Relaxed structures: HgInAsSe

In HgInAsSe, every In atom was replaced by Tl or Bi. Each began in the structure of HgInAsSe, and the atoms and the lattice relaxed within its symmetry.

HgInAsSe (R3m), relaxed in r2SCAN (VASP):
{"group": "R3m", "cell": {"a": 4.339, "c": 21.388}, "sites": [["As", "3a", 0, 0, 0.1214], ["Hg", "3a", 0, 0, 0.0007], ["In", "3a", 0, 0, 0.4931], ["Se", "3a", 0, 0, 0.6162]]}

HgInAsSe (R3m), relaxed in LDA (SIESTA):
{"group": "R3m", "cell": {"a": 4.295, "c": 21.049}, "sites": [["As", "3a", 0, 0, 0.1213], ["Hg", "3a", 0, 0, 0.999], ["In", "3a", 0, 0, 0.4931], ["Se", "3a", 0, 0, 0.618]]}

HgTlAsSe (R3m), relaxed in PBEsol (VASP):
{"group": "R3m", "cell": {"a": 4.384, "c": 21.441}, "sites": [["As", "3a", 0, 0, 0.1197], ["Hg", "3a", 0, 0, 0.9987], ["Se", "3a", 0, 0, 0.6201], ["Tl", "3a", 0, 0, 0.4929]]}

HgTlAsSe (R3m), relaxed in LDA (SIESTA):
{"group": "R3m", "cell": {"a": 4.361, "c": 21.261}, "sites": [["As", "3a", 0, 0, 0.8805], ["Hg", "3a", 0, 0, 0.0022], ["Se", "3a", 0, 0, 0.3789], ["Tl", "3a", 0, 0, 0.5071]]}

HgBiAsSe (R3m), unstable to distortion according to a learned potential, relaxed in PBEsol (VASP):
{"group": "R3m", "cell": {"a": 4.243, "c": 24.719}, "sites": [["As", "3a", 0, 0, 0.1075], ["Bi", "3a", 0, 0, 0.4969], ["Hg", "3a", 0, 0, 0.9996], ["Se", "3a", 0, 0, 0.6275]]}

HgBiAsSe (R3m), unstable to distortion according to a learned potential, relaxed in LDA (SIESTA):
{"group": "R3m", "cell": {"a": 4.225, "c": 24.537}, "sites": [["As", "3a", 0, 0, 0.1071], ["Bi", "3a", 0, 0, 0.4977], ["Hg", "3a", 0, 0, 0.9995], ["Se", "3a", 0, 0, 0.6271]]}

HgBiAsSe (R3m), held on the lattice of HgInAsSe, relaxed in r2SCAN (VASP):
{"group": "R3m", "cell": {"a": 4.34, "c": 21.387}, "sites": [["As", "3a", 0, 0, 0.1114], ["Bi", "3a", 0, 0, 0.4967], ["Hg", "3a", 0, 0, 0.9931], ["Se", "3a", 0, 0, 0.6303]]}

HgBiAsSe (R3m), held on the lattice of HgInAsSe, relaxed in PBEsol (VASP):
{"group": "R3m", "cell": {"a": 4.321, "c": 21.229}, "sites": [["As", "3a", 0, 0, 0.8886], ["Bi", "3a", 0, 0, 0.503], ["Hg", "3a", 0, 0, 0.0076], ["Se", "3a", 0, 0, 0.3693]]}

HgBiAsSe (R3m), held on the lattice of HgInAsSe, relaxed in LDA (SIESTA):
{"group": "R3m", "cell": {"a": 4.296, "c": 21.047}, "sites": [["As", "3a", 0, 0, 0.1105], ["Bi", "3a", 0, 0, 0.4975], ["Hg", "3a", 0, 0, 0.9909], ["Se", "3a", 0, 0, 0.6325]]}
